Relaxed structures: I4/mmm RbAgO(100) on F-43m ZnSe(110)

2 cells of RbAgO(100) on 5 of ZnSe(110), with [001] along [001]; the film is strained by +0.1% and −1.8% in the plane and +0.6% along its normal. The learned potential PET-MAD placed the film on the substrate, for up to three pairs of terminations. DFT then relaxed up to 6 Å on each side of the interface, with the rest of the substrate held and the rest of the film rigid, and the same atoms of each slab alone.

The interface (32 Ag, 32 O, 32 Rb, 50 Se and 50 Zn atoms), relaxed in r2SCAN+rVV10:
196
Lattice="0 5.6447 0 -19.9571 0 0 0 0 53.76" pbc="T T F"
Se -15.969 4.357 6.759
Se -11.977 4.357 6.759
Se -7.986 4.357 6.759
Se -3.995 4.357 6.759
Se -0.003 4.357 6.759
Zn -17.966 3.236 7.392
Zn -13.975 3.236 7.392
Zn -9.983 3.236 7.392
Zn -5.992 3.236 7.392
Zn -2 3.236 7.392
Zn -15.965 5.633 8.828
Zn -11.973 5.633 8.828
Zn -7.982 5.633 8.828
Zn -3.991 5.633 8.828
Zn 0.001 5.633 8.828
Se -17.962 1.408 8.929
Se -13.971 1.408 8.929
Se -9.979 1.408 8.929
Se -5.988 1.408 8.929
Se -1.996 1.408 8.929
Zn -17.96 2.833 10.928
Zn -13.969 2.833 10.928
Zn -9.977 2.833 10.928
Zn -5.986 2.833 10.928
Zn -1.994 2.833 10.928
Se -15.965 4.252 10.884
Se -11.974 4.252 10.884
Se -7.982 4.252 10.884
Se -3.991 4.252 10.884
Se 0 4.252 10.884
Zn -15.966 0 12.897
Zn -11.974 0 12.897
Zn -7.983 0 12.897
Zn -3.991 0 12.897
Zn 0 0 12.897
Se -17.961 1.411 12.897
Se -13.97 1.411 12.897
Se -9.979 1.411 12.897
Se -5.987 1.411 12.897
Se -1.996 1.411 12.897
Zn -17.961 2.822 14.893
Zn -13.97 2.822 14.893
Zn -9.979 2.822 14.893
Zn -5.987 2.822 14.893
Zn -1.996 2.822 14.893
Se -15.966 4.234 14.893
Se -11.974 4.234 14.893
Se -7.983 4.234 14.893
Se -3.991 4.234 14.893
Se 0 4.234 14.893
Zn -15.966 0 16.889
Zn -11.974 0 16.889
Zn -7.983 0 16.889
Zn -3.991 0 16.889
Zn 0 0 16.889
Se -17.961 1.411 16.889
Se -13.97 1.411 16.889
Se -9.979 1.411 16.889
Se -5.987 1.411 16.889
Se -1.996 1.411 16.889
Zn -17.961 2.822 18.884
Zn -13.97 2.822 18.884
Zn -9.979 2.822 18.884
Zn -5.987 2.822 18.884
Zn -1.996 2.822 18.884
Se -15.966 4.234 18.884
Se -11.974 4.234 18.884
Se -7.983 4.234 18.884
Se -3.991 4.234 18.884
Se 0 4.234 18.884
Zn -16.002 0.031 20.846
Zn -11.96 0.015 20.845
Zn -7.996 0.016 20.843
Zn -3.952 0.032 20.846
Se -17.989 1.438 20.924
Se -13.968 1.404 20.86
Se -9.979 1.436 20.92
Se -5.989 1.403 20.858
Se -1.966 1.436 20.924
Zn -19.954 5.616 20.899
Zn -14.005 2.864 22.819
Zn -5.952 2.865 22.813
Se -15.986 4.241 22.801
Se -11.947 4.216 22.837
Se -8.012 4.217 22.833
Se -3.972 4.237 22.797
Se 0 4.209 22.942
Zn -17.926 2.784 23.009
Zn -9.979 2.79 22.977
Zn -2.029 2.781 23.01
Zn -11.94 0.334 24.414
Zn -8.019 0.336 24.407
Zn -19.955 0.402 24.498
Zn -15.815 0.011 24.744
Zn -4.149 0.006 24.739
Se -13.88 1.566 24.833
Se -6.08 1.565 24.824
Se -17.884 1.45 25.07
Se -2.073 1.442 25.069
Se -9.978 1.499 25.108
O -15.345 4.553 26.223
O -4.607 4.559 26.231
Ag -13.595 4.99 27.269
Ag -6.347 4.978 27.291
Rb -4.695 2.204 27.538
Rb -15.252 2.226 27.558
Ag -16.814 5.013 27.563
Ag -3.119 4.981 27.569
Rb -11.655 2.314 28.439
Rb -8.289 2.31 28.466
Rb -1.577 2.297 28.745
Rb -18.375 2.363 28.738
O -12.12 5.197 28.667
O -7.823 5.188 28.683
O -1.863 5.209 29.121
O -18.065 5.283 29.112
Ag -13.516 5.203 30.167
Ag -6.425 5.186 30.18
Ag -16.476 5.247 30.383
Rb -9.972 5.153 30.422
Ag -3.458 5.192 30.386
O -9.969 2.337 30.852
O -19.948 2.352 30.9
Rb -19.941 5.17 30.967
O -14.9 5.206 31.68
O -5.032 5.181 31.684
Rb -14.93 2.384 31.961
Rb -5.002 2.358 31.963
Ag -18.487 2.327 32.318
Ag -8.509 2.327 32.318
Ag -11.426 2.366 32.319
Ag -1.447 2.366 32.319
O -17.043 2.308 33.77
O -7.064 2.308 33.77
O -12.871 2.388 33.771
O -2.892 2.388 33.771
Rb -16.802 5.144 33.772
Rb -6.823 5.144 33.772
Rb -13.117 5.196 33.77
Rb -3.139 5.196 33.77
Ag -18.489 2.326 35.221
Ag -8.511 2.326 35.221
Ag -11.431 2.376 35.226
Ag -1.453 2.376 35.226
Rb -14.96 2.346 35.642
Rb -4.981 2.346 35.642
O -14.956 5.167 35.895
O -4.978 5.167 35.895
O -19.948 2.35 36.657
O -9.97 2.35 36.657
Rb -19.947 5.17 36.912
Rb -9.969 5.17 36.912
Ag -13.498 5.149 37.33
Ag -3.519 5.149 37.33
Ag -16.415 5.189 37.331
Ag -6.437 5.189 37.331
Rb -11.812 2.322 38.783
Rb -1.834 2.322 38.783
Rb -18.107 2.373 38.781
Rb -8.128 2.373 38.781
O -12.054 5.13 38.781
O -2.075 5.13 38.781
O -17.86 5.211 38.783
O -7.881 5.211 38.783
Ag -13.5 5.148 40.232
Ag -3.522 5.148 40.232
Ag -16.42 5.198 40.237
Ag -6.442 5.198 40.237
Rb -19.949 5.168 40.653
Rb -9.97 5.168 40.653
O -19.945 2.347 40.831
O -9.967 2.347 40.831
O -14.96 5.171 41.684
O -4.981 5.171 41.684
Rb -14.952 2.346 41.996
Rb -4.973 2.346 41.996
Ag -18.49 2.333 42.266
Ag -8.511 2.333 42.266
Ag -11.419 2.363 42.272
Ag -1.44 2.363 42.272
O -17.065 2.321 43.722
O -7.087 2.321 43.722
O -12.839 2.367 43.731
O -2.861 2.367 43.731
Rb -16.801 5.148 43.762
Rb -6.823 5.148 43.762
Rb -13.127 5.189 43.771
Rb -3.148 5.189 43.771
Ag -18.477 2.343 45.194
Ag -8.498 2.343 45.194
Ag -11.426 2.368 45.198
Ag -1.448 2.368 45.198
O -19.939 2.364 46.611
O -9.961 2.364 46.611
Rb -19.951 5.181 47.001
Rb -9.973 5.181 47.001

The strained slab of I4/mmm RbAgO(100) alone (32 Ag, 32 O and 32 Rb atoms), relaxed in r2SCAN+rVV10:
96
Lattice="0 5.6447 0 -19.9571 0 0 0 0 34.56" pbc="T T F"
Rb -14.955 2.362 6.51
Rb -4.98 2.361 6.512
O -14.953 5.186 6.915
O -4.978 5.184 6.916
Ag -16.396 5.181 8.353
Ag -13.512 5.172 8.356
Ag -6.42 5.183 8.354
Ag -3.536 5.173 8.355
Rb -11.836 2.339 9.837
Rb -1.856 2.342 9.835
Rb -18.081 2.351 9.833
Rb -8.107 2.356 9.831
O -17.819 5.173 9.809
O -12.091 5.159 9.815
O -7.843 5.179 9.81
O -2.114 5.162 9.813
Ag -16.401 5.172 11.273
Ag -13.513 5.162 11.276
Ag -6.424 5.176 11.273
Ag -3.535 5.165 11.274
Rb -19.945 5.169 11.545
Rb -9.966 5.169 11.548
O -19.946 2.346 11.877
O -9.968 2.345 11.877
O -14.959 5.167 12.721
O -4.98 5.17 12.721
Rb -14.957 2.345 12.935
Rb -4.979 2.348 12.933
Ag -18.487 2.327 13.325
Ag -8.509 2.327 13.325
Ag -11.426 2.366 13.327
Ag -1.447 2.366 13.327
O -17.043 2.308 14.777
O -7.064 2.308 14.777
O -12.871 2.388 14.778
O -2.892 2.388 14.778
Rb -16.802 5.144 14.779
Rb -6.823 5.144 14.779
Rb -13.117 5.196 14.777
Rb -3.139 5.196 14.777
Ag -18.489 2.326 16.228
Ag -8.511 2.326 16.228
Ag -11.431 2.376 16.233
Ag -1.453 2.376 16.233
Rb -14.96 2.346 16.649
Rb -4.981 2.346 16.649
O -14.956 5.167 16.902
O -4.978 5.167 16.902
O -19.948 2.35 17.664
O -9.97 2.35 17.664
Rb -19.947 5.17 17.919
Rb -9.969 5.17 17.919
Ag -13.498 5.149 18.337
Ag -3.519 5.149 18.337
Ag -16.415 5.189 18.338
Ag -6.437 5.189 18.338
Rb -11.812 2.322 19.79
Rb -1.834 2.322 19.79
Rb -18.107 2.373 19.788
Rb -8.128 2.373 19.788
O -12.054 5.13 19.788
O -2.075 5.13 19.788
O -17.86 5.211 19.79
O -7.881 5.211 19.79
Ag -13.5 5.148 21.239
Ag -3.522 5.148 21.239
Ag -16.42 5.198 21.244
Ag -6.442 5.198 21.244
Rb -19.949 5.168 21.66
Rb -9.97 5.168 21.66
O -19.945 2.347 21.838
O -9.967 2.347 21.838
O -14.96 5.171 22.691
O -4.981 5.171 22.691
Rb -14.952 2.346 23.003
Rb -4.973 2.346 23.003
Ag -18.49 2.333 23.273
Ag -8.511 2.333 23.273
Ag -11.419 2.363 23.279
Ag -1.44 2.363 23.279
O -17.065 2.321 24.729
O -7.087 2.321 24.729
O -12.839 2.367 24.738
O -2.861 2.367 24.738
Rb -16.801 5.148 24.769
Rb -6.823 5.148 24.769
Rb -13.127 5.189 24.778
Rb -3.148 5.189 24.778
Ag -18.477 2.343 26.201
Ag -8.498 2.343 26.201
Ag -11.426 2.368 26.205
Ag -1.448 2.368 26.205
O -19.939 2.364 27.618
O -9.961 2.364 27.618
Rb -19.951 5.181 28.008
Rb -9.973 5.181 28.008
